Relaxed point defects in ZnTi5N6 (C2/m)

Each is one defect in a periodic cell, named by the atoms that it adds and removes. Nearby atoms may have rearranged, and its site needn't be the most stable one. Unless it was free, the lattice is the bulk crystal's, which may come from another functional.

One N vacancy (N47Ti40Zn8), relaxed in r2SCAN:
95
Lattice="10.401 0 -0.0075 -3.4933 0 9.798 -3.4539 -8.9936 -4.8952" pbc="T T T"
N -0.006 -8.989 -3.669
N 5.202 -8.987 -3.663
N -2.583 -7.462 -3.622
N 2.633 -7.471 -3.644
Ti 6.064 -7.563 -2.478
Ti -1.59 -5.946 -2.521
Ti -1.731 -8.971 -2.432
Ti 3.478 -8.974 -2.434
Ti 0.902 -7.538 -2.449
Ti 3.508 -5.944 -2.444
Ti 0.881 -4.488 -2.444
N 1.733 -6.014 -1.252
N 6.925 -2.976 -1.251
N -3.439 -8.974 -1.215
N -0.884 -7.459 -1.245
N 4.338 -7.467 -1.247
N -0.852 -4.494 -1.214
N 4.366 -4.497 -1.219
N 1.724 -2.968 -1.248
Zn 7.61 -4.828 -0.274
Zn -5.19 -8.984 0.004
Zn 0.02 -8.992 -0.001
Ti 2.605 -7.5 -0.005
Ti -0.01 -5.976 0.017
Zn 2.584 -4.469 -0.013
Ti -0.042 -3.017 0
Ti 5.216 -3.016 -0.007
Ti 2.602 -1.482 -0.01
Ti 7.813 -1.526 0.014
Zn 0.007 -0.005 0.006
Zn 5.208 -0.006 -0.003
Ti -2.545 -7.57 0.082
Ti 5.109 -5.986 0.08
N -1.726 -6.008 1.248
N 0.848 -4.497 1.227
N 6.057 -4.492 1.217
N -4.323 -7.467 1.251
N 0.87 -7.475 1.262
N 3.461 -6.011 1.26
N -1.725 -2.974 1.258
N 3.477 -2.975 1.254
N 0.879 -1.515 1.262
N 6.072 -1.516 1.254
Ti 1.757 -5.96 2.437
Ti -3.454 -5.943 2.444
Ti -0.894 -4.478 2.417
Ti 6.946 -3.043 2.406
Ti 4.327 -1.46 2.446
Ti -3.487 -8.974 2.456
Ti -0.863 -7.523 2.462
Ti 4.343 -7.543 2.453
Ti 4.331 -4.495 2.454
Ti 1.713 -3.033 2.452
Ti -0.873 -1.452 2.466
N -2.614 -7.472 3.644
N -0.02 -6.021 3.642
N 5.185 -6.013 3.644
N -0.021 -2.978 3.646
N 5.184 -2.968 3.639
N 2.583 -1.51 3.637
N 7.782 -1.518 3.645
N 0.012 -8.99 3.683
N 2.578 -7.473 3.654
N -2.589 -4.495 3.677
N 2.608 -4.49 3.677
N 5.208 -0.005 3.677
Ti -4.348 -7.497 4.909
Ti 0.859 -7.503 4.91
Ti -1.76 -5.989 4.923
Ti 3.454 -5.984 4.921
Zn 0.833 -4.523 4.867
Zn 6.046 -4.463 4.866
Ti -1.743 -3.004 4.888
Ti 3.452 -3.001 4.889
Ti 0.853 -1.503 4.893
Ti 6.059 -1.487 4.894
N -3.453 -6.006 6.136
N -0.893 -4.49 6.125
N 4.301 -4.503 6.137
N 1.717 -2.968 6.137
N 1.706 -0.006 6.134
N 6.899 0 6.123
N 1.739 -6.005 6.166
N -3.471 -2.977 6.156
N -0.883 -1.513 6.155
N 4.33 -1.517 6.153
Ti 2.533 -4.39 7.278
Ti -0.028 -3.034 7.344
Ti -2.624 -1.464 7.349
Ti 2.571 -1.441 7.344
Ti 5.166 -3.044 7.358
Ti 5.177 -0.005 7.362
N 6.033 -1.518 8.539
N 0.828 -1.519 8.55
N -1.743 -0.005 8.583
